Relaxed crystal structures

Fe4O3F5 (Cmcm), relaxed in r2SCAN+U:
{"group": "Cmcm", "cell": {"a": 6.929, "b": 6.403, "c": 12.182}, "sites": [["Fe", "4a", 0, 0, 0], ["Fe", "4c", 0, 0.03, 0.25], ["Fe", "8f", 0, 0.4894, 0.1184], ["O", "4c", 0, 0.3258, 0.25], ["O", "8f", 0, 0.296, 0.5025], ["F", "4c", 0, 0.7164, 0.25], ["F", "16h", 0.2037, 0.0051, 0.12]]}

FeOF (Pmn21), relaxed in r2SCAN+U:
{"group": "Pmn2_1", "cell": {"a": 3.044, "b": 4.642, "c": 4.693}, "sites": [["Fe", "2a", 0, 0.2922, 0], ["O", "2a", 0, 0.5531, 0.3056], ["F", "2a", 0, 0.9502, 0.7004]]}

AgFeOF2 (Ima2), relaxed in r2SCAN+U:
{"group": "Ima2", "cell": {"a": 7.965, "b": 5.496, "c": 5.454}, "sites": [["Ag", "4a", 0, 0, 0], ["Fe", "4b", 0.25, 0.0353, 0.4743], ["O", "4b", 0.25, 0.1811, 0.1638], ["F", "4a", 0, 0, 0.5024], ["F", "4b", 0.25, 0.7009, 0.2767]]}

KFeOF2 (Imma), relaxed in r2SCAN+U:
{"group": "Imma", "cell": {"a": 5.598, "b": 8.161, "c": 5.619}, "sites": [["K", "4a", 0, 0, 0], ["Fe", "4e", 0, 0.25, 0.4628], ["O", "4c", 0.25, 0.25, 0.25], ["F", "4b", 0, 0, 0.5], ["F", "4d", 0.25, 0.25, 0.75]]}

TlFeOF2 (Imma), relaxed in r2SCAN+U:
{"group": "Imma", "cell": {"a": 5.693, "b": 8.327, "c": 5.725}, "sites": [["Tl", "4a", 0, 0, 0], ["Fe", "4e", 0, 0.25, 0.4608], ["O", "4c", 0.25, 0.25, 0.25], ["F", "4b", 0, 0, 0.5], ["F", "4d", 0.25, 0.25, 0.75]]}

RbFeOF2 (Ima2), relaxed in r2SCAN+U:
{"group": "Ima2", "cell": {"a": 8.239, "b": 5.873, "c": 5.78}, "sites": [["Rb", "4a", 0, 0, 0], ["Fe", "4b", 0.25, 0.0537, 0.4837], ["O", "4b", 0.25, 0.2366, 0.7458], ["F", "4a", 0, 0, 0.504], ["F", "4b", 0.25, 0.7229, 0.7951]]}

NaFeOF2 (Pna21), relaxed in r2SCAN+U:
{"group": "Pna2_1", "cell": {"a": 5.475, "b": 5.342, "c": 7.811}, "sites": [["Na", "4a", 0.045, 0.9783, 0.25], ["Fe", "4a", 0.0072, 0.5358, -0.002], ["O", "4a", 0.2941, 0.7053, 0.0387], ["F", "4a", 0.72, 0.2866, 0.9405], ["F", "4a", 0.973, 0.4002, 0.2394]]}

FeOF (P4/mbm), relaxed in r2SCAN+U:
{"group": "P4/mbm", "cell": {"a": 6.501, "c": 3.925}, "sites": [["Fe", "4g", 0.1501, 0.6501, 0], ["O", "4g", 0.3544, 0.8544, 0], ["F", "4h", 0.1612, 0.6612, 0.5]]}

K2Fe3O2F7 (C2), relaxed in r2SCAN+U:
{"group": "C2", "cell": {"a": 9.788, "b": 5.551, "c": 6.848, "beta": 91.32}, "sites": [["K", "4c", 0.3325, 0, 0.1752], ["Fe", "2a", 0, 0.9659, 0], ["Fe", "4c", 0.1602, 0.5238, 0.3254], ["O", "4c", 0.0879, 0.7506, 0.1654], ["F", "4c", 0.9135, 0.2554, 0.8443], ["F", "4c", 0.8324, 0.0039, 0.1689], ["F", "4c", 0.2465, 0.2502, 0.4906], ["F", "2b", 0, 0.4918, 0.5]]}

FeOF (Cm), relaxed in r2SCAN+U:
{"group": "Cm", "cell": {"a": 9.353, "b": 6.085, "c": 4.676, "beta": 90.26}, "sites": [["Fe", "4b", 0.009, 0.2335, 0.018], ["Fe", "2a", 0.2246, 0, 0.5009], ["Fe", "2a", 0.7518, 0, 0.453], ["O", "2a", 0.0952, 0, 0.8017], ["O", "2a", 0.9027, 0, 0.1954], ["O", "4b", 0.1512, 0.2529, 0.3027], ["F", "2a", 0.5992, 0, 0.8024], ["F", "2a", 0.3996, 0, 0.1901], ["F", "4b", 0.3492, 0.2433, 0.6965]]}

FeOF (Cm), relaxed in HSE06:
{"group": "Cm", "cell": {"a": 9.416, "b": 6.036, "c": 4.702, "beta": 90.64}, "sites": [["Fe", "4b", 0.009, 0.2339, 0.018], ["Fe", "2a", 0.2203, 0, 0.5053], ["Fe", "2a", 0.7532, 0, 0.4433], ["O", "2a", 0.0928, 0, 0.801], ["O", "2a", 0.9028, 0, 0.1918], ["O", "4b", 0.1508, 0.2522, 0.3008], ["F", "2a", 0.596, 0, 0.8022], ["F", "2a", 0.4003, 0, 0.1843], ["F", "4b", 0.3464, 0.2445, 0.6922]]}

FeOF (Pmn21), relaxed in HSE06:
{"group": "Pmn2_1", "cell": {"a": 3.031, "b": 4.653, "c": 4.701}, "sites": [["Fe", "2a", 0, 0.295, 0], ["O", "2a", 0, 0.553, 0.3054], ["F", "2a", 0, 0.9487, 0.6978]]}

LiFe2F6 (P42nm), relaxed in r2SCAN+U:
{"group": "P4_2nm", "cell": {"a": 4.666, "c": 9.287}, "sites": [["Li", "2a", 0, 0, 0], ["Fe", "2a", 0, 0, 0.3376], ["Fe", "2a", 0, 0, 0.6699], ["F", "4c", 0.3014, 0.3014, 0.9928], ["F", "4c", 0.2926, 0.2926, 0.3394], ["F", "4c", 0.3048, 0.3048, 0.6778]]}

FeOF (Pca21), relaxed in r2SCAN+U:
{"group": "Pca2_1", "cell": {"a": 5.639, "b": 4.617, "c": 5.024}, "sites": [["Fe", "4a", 0.9108, 0.7912, 0.25], ["O", "4a", 0.1358, 0.0259, 0.4128], ["F", "4a", 0.1252, 0.4867, 0.076]]}

FeOF (Ama2), relaxed in r2SCAN+U:
{"group": "Ama2", "cell": {"a": 6.029, "b": 6.635, "c": 6.64}, "sites": [["Fe", "4a", 0, 0, 0.025], ["Fe", "4b", 0.25, 0.4616, 0.982], ["O", "4a", 0, 0, 0.3073], ["O", "4b", 0.25, 0.1816, -0.0022], ["F", "4a", 0, 0, 0.6987], ["F", "4b", 0.25, 0.7908, 0.0059]]}

FeOF (P1), relaxed in r2SCAN+U:
{"group": "P1", "cell": {"a": 7.278, "b": 6.113, "c": 10.47, "alpha": 90.07, "beta": 106.68, "gamma": 65.13}, "sites": [["Fe", "1a", 0.018, 0.2245, 0], ["Fe", "1a", 0.0166, 0.7581, -0.0031], ["Fe", "1a", 0.6994, 0.8785, 0.3323], ["Fe", "1a", 0.6503, 0.4382, 0.33], ["Fe", "1a", 0.3662, 0.0801, 0.6657], ["Fe", "1a", 0.32, 0.5692, 0.6667], ["Fe", "1a", 0.485, 0.7558, 0.0153], ["Fe", "1a", 0.4721, 0.2621, 0.9829], ["Fe", "1a", 0.1805, 0.4244, 0.3485], ["Fe", "1a", 0.1684, 0.8945, 0.3165], ["Fe", "1a", 0.8479, 0.0562, 0.6811], ["Fe", "1a", 0.8339, 0.5973, 0.6473], ["O", "1a", 0.9325, 0.0301, 0.8701], ["O", "1a", 0.611, 0.692, 0.2018], ["O", "1a", 0.2745, 0.352, 0.5368], ["O", "1a", 0.067, 0.9713, 0.1281], ["O", "1a", 0.7427, 0.6212, 0.4606], ["O", "1a", 0.413, 0.2959, 0.7948], ["O", "1a", 0.3093, 0.0927, -0.0025], ["O", "1a", 0.3082, 0.5875, -0.0004], ["O", "1a", 0.9816, 0.76, 0.3348], ["O", "1a", 0.3678, 0.5587, 0.3294], ["O", "1a", 0.6484, 0.9144, 0.6643], ["O", "1a", 0.0361, 0.7376, 0.6652], ["F", "1a", 0.9372, 0.5257, 0.8688], ["F", "1a", 0.6167, 0.1878, 0.2007], ["F", "1a", 0.2789, 0.8608, 0.5353], ["F", "1a", 0.0617, 0.4642, 0.1289], ["F", "1a", 0.7373, 0.1316, 0.4615], ["F", "1a", 0.4084, 0.793, 0.7948], ["F", "1a", 0.7036, 0.8908, -0.0013], ["F", "1a", 0.7015, 0.4066, -0.0022], ["F", "1a", 0.9804, 0.2522, 0.3329], ["F", "1a", 0.3715, 0.0659, 0.3308], ["F", "1a", 0.6461, 0.4266, 0.6622], ["F", "1a", 0.0367, 0.2258, 0.6689]]}
